Relaxed structures from a DFT study of CO adsorbed on bare cubic TaN(100), distorted

They can include metastable forms and reference structures, such as a clean host or a free molecule. Learned potentials proposed many of the starting structures, and made any amorphous part.

A slab (1 C, 48 N, 1 O and 48 Ta atoms), relaxed in rev-vdW-DF2 with the first 32 atoms held:
98
Lattice="12.4534 0 0 0 12.4534 0 0 0 22.0792" pbc="T T F"
N 0 0 5.018
N 3.113 0 5.018
N 6.226 0 5.018
N 9.339 0 5.018
Ta 1.557 1.557 5.018
Ta 4.67 1.557 5.018
Ta 7.783 1.557 5.018
Ta 10.897 1.557 5.018
N 0 3.113 5.018
N 3.113 3.113 5.018
N 6.226 3.113 5.018
N 9.339 3.113 5.018
Ta 1.557 4.67 5.018
Ta 4.67 4.67 5.018
Ta 7.783 4.67 5.018
Ta 10.897 4.67 5.018
N 0 6.226 5.018
N 3.113 6.226 5.018
N 6.226 6.226 5.018
N 9.339 6.226 5.018
Ta 1.557 7.783 5.018
Ta 4.67 7.783 5.018
Ta 7.783 7.783 5.018
Ta 10.897 7.783 5.018
N 0 9.339 5.018
N 3.113 9.339 5.018
N 6.226 9.339 5.018
N 9.339 9.339 5.018
Ta 1.557 10.897 5.018
Ta 4.67 10.897 5.018
Ta 7.783 10.897 5.018
Ta 10.897 10.897 5.018
N 4.651 1.484 7.132
N 1.59 1.755 7.144
N 1.625 4.593 7.142
N 7.873 4.632 7.136
N 4.736 7.687 7.11
N 11.02 7.698 7.148
N 1.599 7.773 7.144
N 7.555 7.819 7.126
N 1.619 10.722 7.14
N 4.565 11.088 7.148
Ta 2.916 0.017 7.177
Ta 9.241 0.087 7.17
N 10.972 1.417 7.156
N 7.67 1.716 7.152
Ta 9.398 3.019 7.168
Ta 6.089 3.243 7.191
Ta 12.399 3.151 7.227
Ta 3.3 3.254 7.201
N 10.749 4.787 7.166
Ta 0.055 6.136 7.239
Ta 3.236 6.079 7.197
Ta 6.101 6.067 7.202
Ta 9.297 6.394 7.181
Ta 9.346 9.196 7.197
Ta 3.288 9.324 7.178
Ta 6.091 9.412 7.23
N 7.857 10.779 7.181
N 10.83 10.947 7.169
Ta 0.132 12.421 7.217
Ta 6.291 12.438 7.242
Ta 12.431 9.335 7.324
Ta 4.768 1.471 9.245
Ta 7.739 4.76 9.22
Ta 7.781 7.74 9.222
Ta 7.686 1.446 9.265
Ta 1.441 1.629 9.265
Ta 10.997 1.665 9.272
Ta 1.421 4.574 9.27
Ta 10.992 4.565 9.279
Ta 4.683 4.675 9.281
N 3.056 6.217 9.343
Ta 4.73 7.815 9.29
Ta 10.973 7.853 9.289
Ta 1.453 10.839 9.274
Ta 10.96 10.822 9.287
Ta 4.78 10.998 9.266
Ta 7.661 10.992 9.295
N 3.063 0.018 9.406
N 3.119 3.084 9.425
N 9.316 3.108 9.425
N 9.385 6.211 9.447
Ta 1.449 7.835 9.37
N 3.137 9.402 9.37
N 9.361 12.442 9.415
N 6.264 3.116 9.494
N 6.213 6.241 9.545
N 9.313 9.36 9.47
N 12.421 6.205 9.553
N 6.252 9.365 9.565
N 12.41 12.446 9.561
N 12.42 9.37 9.777
N 6.215 0.018 9.918
N 12.452 3.105 9.926
N 1.885 7.794 11.563
C 3.08 7.787 11.609
O 4.305 7.782 11.552

A slab (1 C, 48 N, 1 O and 48 Ta atoms), relaxed in vdW-DF2 with the first 32 atoms held:
98
Lattice="12.7711 0 0 0 12.7711 0 0 0 22.6424" pbc="T T F"
N 0 0 5.146
N 3.193 0 5.146
N 6.385 0 5.146
N 9.578 0 5.146
Ta 1.596 1.596 5.146
Ta 4.789 1.596 5.146
Ta 7.981 1.596 5.146
Ta 11.175 1.596 5.146
N 0 3.193 5.146
N 3.193 3.193 5.146
N 6.385 3.193 5.146
N 9.578 3.193 5.146
Ta 1.596 4.789 5.146
Ta 4.789 4.789 5.146
Ta 7.981 4.789 5.146
Ta 11.175 4.789 5.146
N 0 6.385 5.146
N 3.193 6.385 5.146
N 6.385 6.385 5.146
N 9.578 6.385 5.146
Ta 1.596 7.981 5.146
Ta 4.789 7.981 5.146
Ta 7.981 7.981 5.146
Ta 11.175 7.981 5.146
N 0 9.578 5.146
N 3.193 9.578 5.146
N 6.385 9.578 5.146
N 9.578 9.578 5.146
Ta 1.596 11.175 5.146
Ta 4.789 11.175 5.146
Ta 7.981 11.175 5.146
Ta 11.175 11.175 5.146
Ta 9.392 0.027 7.316
N 4.745 1.54 7.304
N 1.651 1.806 7.322
Ta 9.716 3.168 7.331
N 1.649 4.732 7.315
N 8.083 4.778 7.331
N 4.818 7.852 7.287
N 11.32 7.914 7.339
N 1.629 7.966 7.316
N 7.702 8.015 7.315
N 1.658 11.002 7.337
N 11.103 11.197 7.317
N 4.666 11.403 7.328
Ta 2.938 0.007 7.356
N 11.153 1.397 7.358
N 7.972 1.809 7.37
Ta 12.714 3.216 7.432
Ta 6.246 3.333 7.373
Ta 3.404 3.373 7.379
N 11.029 4.968 7.365
Ta 3.344 6.199 7.388
Ta 6.219 6.192 7.37
Ta 0.039 6.291 7.442
Ta 9.536 6.61 7.368
Ta 9.559 9.383 7.372
Ta 3.393 9.568 7.383
Ta 6.19 9.635 7.409
N 8.014 10.986 7.396
Ta 0.143 12.745 7.385
Ta 6.453 0.012 7.451
Ta 12.758 9.579 7.534
Ta 4.935 1.491 9.5
Ta 7.832 1.452 9.534
Ta 1.452 1.713 9.512
Ta 11.336 1.751 9.533
Ta 1.413 4.653 9.536
Ta 4.795 4.8 9.497
Ta 7.904 4.938 9.466
N 3.12 6.384 9.522
Ta 8.004 7.905 9.461
Ta 4.876 8.058 9.537
Ta 11.264 11.015 9.54
Ta 4.901 11.348 9.513
N 3.174 0.068 9.564
N 3.178 3.178 9.619
N 9.609 3.181 9.595
Ta 11.295 4.66 9.554
Ta 11.345 8.095 9.588
N 3.192 9.658 9.601
Ta 1.411 11 9.574
Ta 7.777 11.326 9.57
N 9.516 12.738 9.578
N 6.447 3.218 9.718
N 9.628 6.352 9.651
Ta 1.463 8.046 9.652
N 9.585 9.56 9.664
N 12.709 12.738 9.743
N 6.344 6.427 9.773
N 12.751 6.368 9.8
N 6.401 9.621 9.784
N 6.358 0.036 10.311
N 12.764 3.19 10.307
N 12.693 9.63 10.323
N 2.01 7.951 11.87
C 3.201 7.974 11.931
O 4.43 8.001 11.852

A slab (1 C, 48 N, 1 O and 48 Ta atoms), relaxed in RPBE with the first 32 atoms held:
98
Lattice="12.5552 0 0 0 12.5552 0 0 0 22.2596" pbc="T T F"
N 0 0 5.059
N 3.139 0 5.059
N 6.277 0 5.059
N 9.416 0 5.059
Ta 1.569 1.569 5.059
Ta 4.708 1.569 5.059
Ta 7.846 1.569 5.059
Ta 10.986 1.569 5.059
N 0 3.139 5.059
N 3.139 3.139 5.059
N 6.277 3.139 5.059
N 9.416 3.139 5.059
Ta 1.569 4.708 5.059
Ta 4.708 4.708 5.059
Ta 7.846 4.708 5.059
Ta 10.986 4.708 5.059
N 0 6.277 5.059
N 3.139 6.277 5.059
N 6.277 6.277 5.059
N 9.416 6.277 5.059
Ta 1.569 7.846 5.059
Ta 4.708 7.846 5.059
Ta 7.846 7.846 5.059
Ta 10.986 7.846 5.059
N 0 9.416 5.059
N 3.139 9.416 5.059
N 6.277 9.416 5.059
N 9.416 9.416 5.059
Ta 1.569 10.986 5.059
Ta 4.708 10.986 5.059
Ta 7.846 10.986 5.059
Ta 10.986 10.986 5.059
Ta 2.929 0.007 7.24
Ta 9.291 0.064 7.214
N 11.027 1.401 7.212
N 4.678 1.496 7.177
N 7.773 1.744 7.216
N 1.615 1.767 7.189
Ta 9.503 3.065 7.216
Ta 6.147 3.263 7.248
N 1.638 4.624 7.19
N 7.943 4.67 7.188
N 10.838 4.851 7.22
Ta 9.373 6.456 7.24
N 4.77 7.742 7.169
N 1.61 7.838 7.203
N 11.116 7.753 7.197
N 7.609 7.894 7.174
Ta 3.315 9.398 7.24
N 1.628 10.808 7.189
N 7.914 10.841 7.238
N 10.914 11.035 7.212
N 4.595 11.186 7.195
Ta 12.503 3.16 7.259
Ta 3.334 3.288 7.261
Ta 3.26 6.128 7.257
Ta 6.145 6.116 7.256
Ta 0.06 6.184 7.298
Ta 9.423 9.262 7.25
Ta 6.13 9.487 7.282
Ta 0.129 12.524 7.269
Ta 6.344 12.549 7.277
Ta 12.533 9.407 7.365
Ta 7.718 1.441 9.334
Ta 4.823 1.469 9.307
Ta 1.439 1.662 9.328
Ta 11.113 1.7 9.336
Ta 1.419 4.592 9.332
Ta 11.097 4.594 9.34
Ta 4.723 4.713 9.342
Ta 7.798 4.814 9.277
Ta 7.85 7.795 9.277
Ta 1.444 10.899 9.339
Ta 11.058 10.883 9.345
Ta 4.824 11.11 9.324
N 3.082 6.262 9.415
Ta 4.779 7.888 9.36
Ta 11.088 7.929 9.354
Ta 7.693 11.098 9.359
N 3.088 0.026 9.479
N 3.144 3.109 9.504
N 9.411 3.133 9.49
N 9.46 6.256 9.536
Ta 1.454 7.907 9.457
N 3.162 9.488 9.451
N 9.409 12.541 9.476
N 6.323 3.146 9.584
N 6.261 6.297 9.64
N 12.529 6.256 9.629
N 6.3 9.444 9.645
N 9.394 9.428 9.55
N 12.503 12.541 9.633
N 12.509 9.453 9.944
N 6.259 0.018 10.081
N 12.552 3.135 10.082
N 1.901 7.848 11.682
C 3.102 7.846 11.736
O 4.33 7.848 11.707

A slab (48 N and 48 Ta atoms), relaxed in rev-vdW-DF2 with the first 32 atoms held:
96
Lattice="12.4534 0 0 0 12.4534 0 0 0 22.0792" pbc="T T F"
N 0 0 5.018
N 3.113 0 5.018
N 6.226 0 5.018
N 9.339 0 5.018
Ta 1.557 1.557 5.018
Ta 4.67 1.557 5.018
Ta 7.783 1.557 5.018
Ta 10.897 1.557 5.018
N 0 3.113 5.018
N 3.113 3.113 5.018
N 6.226 3.113 5.018
N 9.339 3.113 5.018
Ta 1.557 4.67 5.018
Ta 4.67 4.67 5.018
Ta 7.783 4.67 5.018
Ta 10.897 4.67 5.018
N 0 6.226 5.018
N 3.113 6.226 5.018
N 6.226 6.226 5.018
N 9.339 6.226 5.018
Ta 1.557 7.783 5.018
Ta 4.67 7.783 5.018
Ta 7.783 7.783 5.018
Ta 10.897 7.783 5.018
N 0 9.339 5.018
N 3.113 9.339 5.018
N 6.226 9.339 5.018
N 9.339 9.339 5.018
Ta 1.557 10.897 5.018
Ta 4.67 10.897 5.018
Ta 7.783 10.897 5.018
Ta 10.897 10.897 5.018
N 10.981 1.425 7.149
N 4.67 1.492 7.135
N 7.634 1.712 7.15
N 1.597 1.762 7.144
N 1.636 4.605 7.143
N 7.867 4.638 7.13
N 11.019 7.684 7.146
N 1.609 7.758 7.132
N 7.572 7.838 7.113
N 1.619 10.742 7.144
N 4.568 11.098 7.136
Ta 2.916 0.027 7.187
Ta 9.243 0.102 7.183
Ta 9.379 2.997 7.175
Ta 12.411 3.161 7.215
Ta 3.301 3.261 7.203
Ta 6.083 3.266 7.194
N 10.732 4.772 7.162
Ta 0.036 6.113 7.243
Ta 3.255 6.099 7.206
Ta 6.084 6.105 7.189
Ta 9.302 6.381 7.195
N 4.709 7.736 7.162
Ta 9.363 9.209 7.193
Ta 3.297 9.34 7.161
Ta 6.083 9.431 7.173
N 7.879 10.79 7.184
N 10.829 10.965 7.167
Ta 0.141 12.43 7.212
Ta 12.415 9.353 7.276
Ta 6.295 12.429 7.254
Ta 4.762 1.481 9.245
Ta 7.78 4.733 9.201
Ta 7.824 7.726 9.206
Ta 1.477 7.856 9.249
Ta 7.699 1.47 9.261
Ta 1.446 1.633 9.262
Ta 10.996 1.674 9.271
Ta 1.437 4.596 9.274
Ta 10.989 4.584 9.277
Ta 4.696 4.7 9.284
Ta 11.011 7.867 9.298
Ta 1.438 10.809 9.276
Ta 11 10.788 9.294
Ta 4.782 10.979 9.258
Ta 7.692 11.004 9.278
N 3.062 0.015 9.408
N 3.12 3.088 9.426
N 3.062 6.238 9.372
N 3.125 9.371 9.371
N 6.255 9.357 9.428
N 9.378 12.45 9.419
N 6.258 3.125 9.487
N 9.315 3.108 9.455
N 9.413 6.212 9.473
N 6.225 6.261 9.453
N 9.331 9.364 9.473
N 12.418 12.447 9.541
N 12.447 6.22 9.567
N 6.225 0.019 9.869
N 0.007 3.117 9.905
N 0.016 9.327 9.894
Ta 4.677 7.813 9.974
N 4.632 7.817 11.704

A slab (48 N and 48 Ta atoms), relaxed in vdW-DF2 with the first 32 atoms held:
96
Lattice="12.7711 0 0 0 12.7711 0 0 0 22.6424" pbc="T T F"
N 0 0 5.146
N 3.193 0 5.146
N 6.385 0 5.146
N 9.578 0 5.146
Ta 1.596 1.596 5.146
Ta 4.789 1.596 5.146
Ta 7.981 1.596 5.146
Ta 11.175 1.596 5.146
N 0 3.193 5.146
N 3.193 3.193 5.146
N 6.385 3.193 5.146
N 9.578 3.193 5.146
Ta 1.596 4.789 5.146
Ta 4.789 4.789 5.146
Ta 7.981 4.789 5.146
Ta 11.175 4.789 5.146
N 0 6.385 5.146
N 3.193 6.385 5.146
N 6.385 6.385 5.146
N 9.578 6.385 5.146
Ta 1.596 7.981 5.146
Ta 4.789 7.981 5.146
Ta 7.981 7.981 5.146
Ta 11.175 7.981 5.146
N 0 9.578 5.146
N 3.193 9.578 5.146
N 6.385 9.578 5.146
N 9.578 9.578 5.146
Ta 1.596 11.175 5.146
Ta 4.789 11.175 5.146
Ta 7.981 11.175 5.146
Ta 11.175 11.175 5.146
Ta 9.472 0.143 7.348
N 11.269 1.459 7.337
N 4.767 1.564 7.31
N 1.656 1.816 7.325
N 1.698 4.771 7.328
N 8.073 4.763 7.334
N 1.639 7.941 7.298
N 4.819 7.938 7.303
N 11.306 7.874 7.335
N 7.735 8.061 7.292
Ta 3.415 9.6 7.34
Ta 6.192 9.688 7.333
N 1.661 10.999 7.335
N 11.106 11.236 7.332
N 4.659 11.415 7.348
Ta 2.936 0.024 7.368
N 7.813 1.775 7.354
Ta 9.604 3.042 7.351
Ta 12.752 3.235 7.436
Ta 3.399 3.393 7.391
Ta 6.216 3.385 7.376
N 10.972 4.888 7.354
Ta 0.016 6.237 7.418
Ta 3.384 6.236 7.404
Ta 6.216 6.251 7.366
Ta 9.526 6.566 7.385
Ta 9.586 9.414 7.364
N 8.071 11.072 7.395
Ta 0.171 12.749 7.39
Ta 6.43 0.002 7.482
Ta 12.741 9.584 7.499
Ta 7.972 4.882 9.446
Ta 8.075 7.86 9.44
Ta 4.929 1.496 9.521
Ta 7.849 1.471 9.538
Ta 1.45 1.717 9.527
Ta 11.322 1.763 9.534
Ta 1.429 4.667 9.549
Ta 11.29 4.684 9.532
Ta 4.821 4.849 9.505
Ta 1.494 8.075 9.49
Ta 11.304 11.004 9.542
Ta 7.816 11.347 9.548
Ta 4.927 11.35 9.534
N 3.173 0.052 9.579
N 3.178 3.184 9.621
N 9.57 3.192 9.635
N 3.158 6.414 9.564
Ta 11.366 8.095 9.58
N 3.177 9.604 9.575
N 6.394 9.637 9.626
Ta 1.422 11.015 9.556
N 9.568 12.753 9.597
N 6.427 3.213 9.703
N 9.677 6.343 9.698
N 6.376 6.449 9.688
N 9.605 9.56 9.664
N 12.719 12.755 9.747
N 0.013 6.374 9.787
N 6.375 0.044 10.308
N 0.001 3.203 10.291
Ta 4.81 8.058 10.256
N 0.016 9.556 10.316
N 4.754 8.079 11.998

A slab (48 N and 48 Ta atoms), relaxed in RPBE with the first 32 atoms held:
96
Lattice="12.5552 0 0 0 12.5552 0 0 0 22.2596" pbc="T T F"
N 0 0 5.059
N 3.139 0 5.059
N 6.277 0 5.059
N 9.416 0 5.059
Ta 1.569 1.569 5.059
Ta 4.708 1.569 5.059
Ta 7.846 1.569 5.059
Ta 10.986 1.569 5.059
N 0 3.139 5.059
N 3.139 3.139 5.059
N 6.277 3.139 5.059
N 9.416 3.139 5.059
Ta 1.569 4.708 5.059
Ta 4.708 4.708 5.059
Ta 7.846 4.708 5.059
Ta 10.986 4.708 5.059
N 0 6.277 5.059
N 3.139 6.277 5.059
N 6.277 6.277 5.059
N 9.416 6.277 5.059
Ta 1.569 7.846 5.059
Ta 4.708 7.846 5.059
Ta 7.846 7.846 5.059
Ta 10.986 7.846 5.059
N 0 9.416 5.059
N 3.139 9.416 5.059
N 6.277 9.416 5.059
N 9.416 9.416 5.059
Ta 1.569 10.986 5.059
Ta 4.708 10.986 5.059
Ta 7.846 10.986 5.059
Ta 10.986 10.986 5.059
Ta 9.308 0.106 7.231
N 11.063 1.424 7.2
N 4.702 1.511 7.178
N 7.701 1.736 7.206
N 1.616 1.776 7.189
Ta 9.463 3.02 7.227
Ta 12.519 3.179 7.25
N 1.657 4.651 7.192
N 7.935 4.668 7.178
N 10.803 4.823 7.219
Ta 6.132 6.162 7.246
N 11.103 7.731 7.199
N 1.623 7.812 7.176
N 4.745 7.806 7.207
N 7.628 7.924 7.159
Ta 9.441 9.281 7.246
Ta 3.325 9.421 7.218
Ta 6.126 9.518 7.222
N 1.631 10.833 7.196
N 7.949 10.872 7.242
N 10.91 11.06 7.213
N 4.594 11.197 7.189
Ta 2.93 0.024 7.251
Ta 3.33 3.297 7.264
Ta 6.132 3.295 7.251
Ta 3.294 6.146 7.268
Ta 0.028 6.153 7.298
Ta 9.367 6.434 7.255
Ta 12.516 9.423 7.308
Ta 0.145 12.534 7.265
Ta 6.341 12.539 7.289
Ta 4.815 1.48 9.308
Ta 7.732 1.473 9.326
Ta 1.442 1.665 9.327
Ta 11.102 1.705 9.331
Ta 1.432 4.615 9.338
Ta 11.084 4.612 9.337
Ta 4.733 4.741 9.346
Ta 7.846 4.784 9.255
Ta 7.91 7.771 9.262
Ta 1.471 7.934 9.307
Ta 1.425 10.858 9.343
Ta 4.83 11.107 9.324
Ta 7.724 11.123 9.342
N 3.087 6.284 9.445
Ta 11.137 7.939 9.365
Ta 11.11 10.838 9.355
N 3.09 0.024 9.479
N 9.429 0 9.483
N 3.14 3.115 9.506
N 9.394 3.132 9.525
N 6.279 6.317 9.544
N 9.419 9.428 9.544
N 3.14 9.451 9.451
N 6.306 9.451 9.502
N 6.31 3.159 9.573
N 0 6.264 9.642
N 9.492 6.252 9.574
N 12.513 12.541 9.608
N 6.271 0.031 10.045
N 0.002 3.145 10.055
Ta 4.726 7.895 10.069
N 0.013 9.395 10.088
N 4.683 7.91 11.802

A slab (1 C, 48 N, 1 O and 48 Ta atoms), relaxed in rev-vdW-DF2 with the first 32 atoms held:
98
Lattice="12.4534 0 0 0 12.4534 0 0 0 22.0792" pbc="T T F"
N 0 0 5.018
N 3.113 0 5.018
N 6.226 0 5.018
N 9.339 0 5.018
Ta 1.557 1.557 5.018
Ta 4.67 1.557 5.018
Ta 7.783 1.557 5.018
Ta 10.897 1.557 5.018
N 0 3.113 5.018
N 3.113 3.113 5.018
N 6.226 3.113 5.018
N 9.339 3.113 5.018
Ta 1.557 4.67 5.018
Ta 4.67 4.67 5.018
Ta 7.783 4.67 5.018
Ta 10.897 4.67 5.018
N 0 6.226 5.018
N 3.113 6.226 5.018
N 6.226 6.226 5.018
N 9.339 6.226 5.018
Ta 1.557 7.783 5.018
Ta 4.67 7.783 5.018
Ta 7.783 7.783 5.018
Ta 10.897 7.783 5.018
N 0 9.339 5.018
N 3.113 9.339 5.018
N 6.226 9.339 5.018
N 9.339 9.339 5.018
Ta 1.557 10.897 5.018
Ta 4.67 10.897 5.018
Ta 7.783 10.897 5.018
Ta 10.897 10.897 5.018
N 10.99 1.425 7.149
N 4.667 1.483 7.137
N 7.645 1.71 7.141
N 1.583 1.758 7.148
N 1.635 4.605 7.142
N 7.872 4.621 7.137
N 4.724 7.7 7.116
N 11.007 7.686 7.146
N 1.62 7.754 7.134
N 7.555 7.841 7.118
N 1.63 10.738 7.136
N 4.574 11.122 7.127
Ta 2.915 0.025 7.184
Ta 9.248 0.101 7.174
Ta 9.387 2.999 7.173
Ta 6.082 3.25 7.192
Ta 12.407 3.164 7.229
Ta 3.298 3.252 7.201
N 10.733 4.773 7.164
Ta 0.038 6.121 7.229
Ta 3.247 6.084 7.207
Ta 6.108 6.086 7.203
Ta 9.293 6.38 7.184
Ta 9.35 9.197 7.191
Ta 3.301 9.35 7.174
Ta 6.069 9.431 7.214
N 7.86 10.787 7.173
N 10.82 10.958 7.162
Ta 0.138 12.423 7.207
Ta 12.418 9.351 7.26
Ta 6.29 12.43 7.263
Ta 4.755 1.483 9.243
Ta 7.747 4.762 9.222
Ta 7.811 7.719 9.209
Ta 7.711 1.472 9.253
Ta 1.445 1.629 9.265
Ta 10.993 1.663 9.264
Ta 1.434 4.589 9.276
Ta 10.987 4.576 9.278
Ta 4.687 4.676 9.29
Ta 4.729 7.757 9.346
Ta 1.434 7.866 9.252
Ta 11.014 7.873 9.289
Ta 1.42 10.783 9.277
Ta 11.008 10.774 9.289
Ta 4.762 10.96 9.315
Ta 7.692 11.005 9.279
N 3.063 0.007 9.392
N 3.123 3.088 9.435
N 9.314 3.112 9.438
N 3.05 6.243 9.395
N 3.099 9.351 9.357
N 9.376 12.443 9.413
N 6.26 3.12 9.489
N 9.406 6.206 9.458
N 6.307 9.346 9.456
N 9.33 9.351 9.457
N 12.42 12.44 9.537
N 6.233 6.233 9.556
N 12.441 6.212 9.558
N 6.234 0.036 9.823
N 0.004 3.11 9.895
N 0.004 9.325 9.952
N 4.637 8.062 11.544
C 4.636 9.259 11.621
O 4.639 10.482 11.598

A slab (1 C, 48 N, 1 O and 48 Ta atoms), relaxed in vdW-DF2 with the first 32 atoms held:
98
Lattice="12.7711 0 0 0 12.7711 0 0 0 22.6424" pbc="T T F"
N 0 0 5.146
N 3.193 0 5.146
N 6.385 0 5.146
N 9.578 0 5.146
Ta 1.596 1.596 5.146
Ta 4.789 1.596 5.146
Ta 7.981 1.596 5.146
Ta 11.175 1.596 5.146
N 0 3.193 5.146
N 3.193 3.193 5.146
N 6.385 3.193 5.146
N 9.578 3.193 5.146
Ta 1.596 4.789 5.146
Ta 4.789 4.789 5.146
Ta 7.981 4.789 5.146
Ta 11.175 4.789 5.146
N 0 6.385 5.146
N 3.193 6.385 5.146
N 6.385 6.385 5.146
N 9.578 6.385 5.146
Ta 1.596 7.981 5.146
Ta 4.789 7.981 5.146
Ta 7.981 7.981 5.146
Ta 11.175 7.981 5.146
N 0 9.578 5.146
N 3.193 9.578 5.146
N 6.385 9.578 5.146
N 9.578 9.578 5.146
Ta 1.596 11.175 5.146
Ta 4.789 11.175 5.146
Ta 7.981 11.175 5.146
Ta 11.175 11.175 5.146
Ta 9.482 0.142 7.34
N 11.282 1.456 7.348
N 4.76 1.555 7.32
N 1.643 1.808 7.327
N 7.824 1.77 7.34
Ta 9.613 3.038 7.341
N 8.075 4.743 7.327
N 1.699 4.77 7.327
N 1.641 7.931 7.294
N 4.818 7.906 7.335
N 11.296 7.876 7.333
N 7.716 8.064 7.291
Ta 3.424 9.619 7.347
N 1.669 10.992 7.316
N 11.096 11.227 7.334
N 4.673 11.441 7.323
Ta 2.941 0.02 7.37
Ta 3.394 3.376 7.385
Ta 6.213 3.368 7.373
N 10.968 4.882 7.359
Ta 0.012 6.231 7.393
Ta 3.383 6.209 7.389
Ta 6.253 6.241 7.382
Ta 9.514 6.561 7.368
Ta 9.568 9.394 7.366
Ta 6.181 9.683 7.368
N 8.052 11.068 7.362
Ta 0.167 12.739 7.39
Ta 6.426 0.003 7.479
Ta 12.747 3.238 7.452
Ta 12.74 9.587 7.485
Ta 8.039 7.91 9.446
Ta 4.939 1.449 9.532
Ta 7.857 1.473 9.531
Ta 1.453 1.707 9.527
Ta 11.327 1.747 9.532
Ta 11.285 4.664 9.532
Ta 4.8 4.789 9.512
Ta 7.91 4.928 9.476
Ta 1.455 8.088 9.482
N 3.144 9.589 9.53
Ta 1.404 11.013 9.548
Ta 11.296 11.002 9.535
Ta 7.808 11.356 9.544
N 3.176 0.037 9.582
N 3.18 3.189 9.626
N 9.578 3.186 9.61
Ta 1.415 4.656 9.554
N 3.144 6.434 9.578
Ta 4.889 7.876 9.617
Ta 11.349 8.096 9.557
N 6.445 9.597 9.635
Ta 4.911 11.314 9.586
N 9.558 12.739 9.593
N 6.426 3.195 9.701
N 9.633 6.335 9.667
N 9.597 9.548 9.655
N 6.405 6.395 9.844
N 12.765 6.366 9.765
N 12.715 12.749 9.754
N 6.417 0.062 10.319
N 0 3.196 10.289
N 0.007 9.553 10.316
N 4.744 8.295 11.82
C 4.726 9.486 11.934
O 4.716 10.711 11.921

A slab (1 C, 48 N, 1 O and 48 Ta atoms), relaxed in RPBE with the first 32 atoms held:
98
Lattice="12.5552 0 0 0 12.5552 0 0 0 22.2596" pbc="T T F"
N 0 0 5.059
N 3.139 0 5.059
N 6.277 0 5.059
N 9.416 0 5.059
Ta 1.569 1.569 5.059
Ta 4.708 1.569 5.059
Ta 7.846 1.569 5.059
Ta 10.986 1.569 5.059
N 0 3.139 5.059
N 3.139 3.139 5.059
N 6.277 3.139 5.059
N 9.416 3.139 5.059
Ta 1.569 4.708 5.059
Ta 4.708 4.708 5.059
Ta 7.846 4.708 5.059
Ta 10.986 4.708 5.059
N 0 6.277 5.059
N 3.139 6.277 5.059
N 6.277 6.277 5.059
N 9.416 6.277 5.059
Ta 1.569 7.846 5.059
Ta 4.708 7.846 5.059
Ta 7.846 7.846 5.059
Ta 10.986 7.846 5.059
N 0 9.416 5.059
N 3.139 9.416 5.059
N 6.277 9.416 5.059
N 9.416 9.416 5.059
Ta 1.569 10.986 5.059
Ta 4.708 10.986 5.059
Ta 7.846 10.986 5.059
Ta 10.986 10.986 5.059
Ta 2.93 0.02 7.249
Ta 9.315 0.106 7.221
N 11.072 1.424 7.201
N 4.694 1.503 7.181
N 7.714 1.734 7.198
N 1.606 1.771 7.192
Ta 9.469 3.02 7.224
N 1.656 4.653 7.194
N 7.94 4.651 7.19
N 10.805 4.82 7.221
Ta 9.359 6.433 7.242
N 11.093 7.737 7.197
N 1.632 7.805 7.178
N 4.76 7.768 7.176
N 7.61 7.927 7.163
Ta 9.425 9.267 7.245
Ta 3.334 9.432 7.232
N 1.643 10.824 7.188
N 7.929 10.869 7.228
N 10.902 11.052 7.212
N 4.598 11.216 7.197
Ta 12.517 3.177 7.264
Ta 3.329 3.288 7.262
Ta 6.131 3.28 7.25
Ta 3.287 6.129 7.264
Ta 6.157 6.145 7.255
Ta 0.029 6.159 7.281
Ta 12.519 9.423 7.298
Ta 6.111 9.512 7.264
Ta 0.142 12.527 7.261
Ta 6.332 12.542 7.292
Ta 4.819 1.468 9.312
Ta 7.737 1.471 9.323
Ta 1.441 1.661 9.33
Ta 11.102 1.694 9.327
Ta 1.426 4.604 9.34
Ta 11.09 4.6 9.339
Ta 7.806 4.814 9.279
Ta 7.883 7.778 9.265
Ta 1.434 7.938 9.305
Ta 1.413 10.845 9.34
Ta 11.111 10.832 9.347
Ta 7.718 11.131 9.343
Ta 4.726 4.716 9.35
Ta 4.782 7.817 9.433
Ta 11.13 7.941 9.35
N 3.118 9.43 9.427
Ta 4.822 11.097 9.39
N 3.092 0.019 9.469
N 3.144 3.116 9.513
N 9.397 3.138 9.505
N 3.08 6.294 9.462
N 6.35 9.438 9.526
N 9.417 9.415 9.529
N 9.425 12.548 9.477
N 6.312 3.151 9.578
N 9.476 6.247 9.551
N 12.548 6.257 9.635
N 12.514 12.535 9.608
N 6.288 6.286 9.652
N 6.293 0.052 10.043
N 0 3.137 10.057
N 0.004 9.392 10.107
N 4.676 8.096 11.643
C 4.66 9.297 11.767
O 4.649 10.517 11.816
